Relaxed structures: ScAu3O6

In ScAu3O6, every Sc atom was replaced by Al, Y or In. Each began in the structure of ScAu3O6, and the atoms and the lattice relaxed within its symmetry.

ScAu3O6 (P-1), relaxed in SCAN+rVV10 (VASP):
{"group": "P-1", "cell": {"a": 4.323, "b": 5.693, "c": 5.823, "alpha": 112.08, "beta": 93.33, "gamma": 91.38}, "sites": [["Au", "1a", 0, 0, 0], ["Au", "1e", 0.5, 0.5, 0], ["Au", "1f", 0.5, 0, 0.5], ["O", "2i", 0.1726, 0.1403, 0.3508], ["O", "2i", 0.248, 0.695, 0.8472], ["O", "2i", 0.3179, 0.6522, 0.3232], ["Sc", "1g", 0, 0.5, 0.5]]}

ScAu3O6 (P-1), relaxed in AM05 (SIESTA):
{"group": "P-1", "cell": {"a": 4.318, "b": 5.719, "c": 5.89, "alpha": 112.36, "beta": 94.43, "gamma": 91.76}, "sites": [["Au", "1a", 0, 0, 0], ["Au", "1e", 0.5, 0.5, 0], ["Au", "1f", 0.5, 0, 0.5], ["O", "2i", 0.1581, 0.1393, 0.358], ["O", "2i", 0.2676, 0.7061, 0.8426], ["O", "2i", 0.3069, 0.6494, 0.317], ["Sc", "1g", 0, 0.5, 0.5]]}

AlAu3O6 (started in P-1), relaxed in PBEsol (VASP) (doubtful: it relaxed to a cell whose proportions differ from the given one's by over 8%):
{"group": "C2/m", "cell": {"a": 9.105, "b": 6.104, "c": 4.371, "beta": 90.33}, "sites": [["Al", "2b", 0, 0.5, 0], ["Au", "2a", 0, 0, 0], ["Au", "4f", 0.25, 0.25, 0.5], ["O", "4i", 0.1742, 0.5, 0.7433], ["O", "8j", 0.0793, 0.2618, 0.2204]]}

YAu3O6 (C2/m), relaxed in PBEsol (VASP):
{"group": "C2/m", "cell": {"a": 10.009, "b": 6.842, "c": 4.074, "beta": 93.89}, "sites": [["Au", "2a", 0, 0, 0], ["Au", "4f", 0.25, 0.25, 0.5], ["O", "4i", 0.1461, 0.5, 0.5558], ["O", "8j", 0.1192, 0.2227, 0.1183], ["Y", "2b", 0, 0.5, 0]]}

InAu3O6 (started in P-1), relaxed in PBEsol (VASP) (doubtful: it relaxed to a cell whose proportions differ from the given one's by over 8%):
{"group": "C2/m", "cell": {"a": 9.9, "b": 6.644, "c": 4.124, "beta": 93.9}, "sites": [["Au", "2a", 0, 0, 0], ["Au", "4f", 0.25, 0.25, 0.5], ["In", "2b", 0, 0.5, 0], ["O", "4i", 0.1439, 0.5, 0.5771], ["O", "8j", 0.1207, 0.2295, 0.1149]]}

InAu3O6 (P-1), relaxed in SCAN+rVV10 (VASP):
{"group": "P-1", "cell": {"a": 4.226, "b": 5.825, "c": 5.826, "alpha": 69.35, "beta": 89.09, "gamma": 89.09}, "sites": [["Au", "1a", 0, 0, 0], ["Au", "1e", 0.5, 0.5, 0], ["Au", "1f", 0.5, 0, 0.5], ["In", "1g", 0, 0.5, 0.5], ["O", "2i", 0.1486, 0.119, 0.6549], ["O", "2i", 0.1486, 0.6548, 0.1191], ["O", "2i", 0.3959, 0.6475, 0.6475]]}

YAu3O6 (P-1), held on the lattice of ScAu3O6, relaxed in r2SCAN (VASP):
{"group": "P-1", "cell": {"a": 4.365, "b": 5.737, "c": 5.856, "alpha": 112.16, "beta": 93.15, "gamma": 91.06}, "sites": [["Au", "1a", 0, 0, 0], ["Au", "1e", 0.5, 0.5, 0], ["Au", "1f", 0.5, 0, 0.5], ["O", "2i", 0.1405, 0.1047, 0.3519], ["O", "2i", 0.2675, 0.7131, 0.8606], ["O", "2i", 0.3726, 0.6424, 0.3385], ["Y", "1g", 0, 0.5, 0.5]]}

YAu3O6 (P-1), held on the lattice of ScAu3O6, relaxed in PBEsol (VASP):
{"group": "P-1", "cell": {"a": 4.345, "b": 5.708, "c": 5.83, "alpha": 112.14, "beta": 93.25, "gamma": 90.99}, "sites": [["Au", "1a", 0, 0, 0], ["Au", "1e", 0.5, 0.5, 0], ["Au", "1f", 0.5, 0, 0.5], ["O", "2i", 0.1376, 0.1031, 0.3526], ["O", "2i", 0.2696, 0.7143, 0.8597], ["O", "2i", 0.3755, 0.6413, 0.3398], ["Y", "1g", 0, 0.5, 0.5]]}
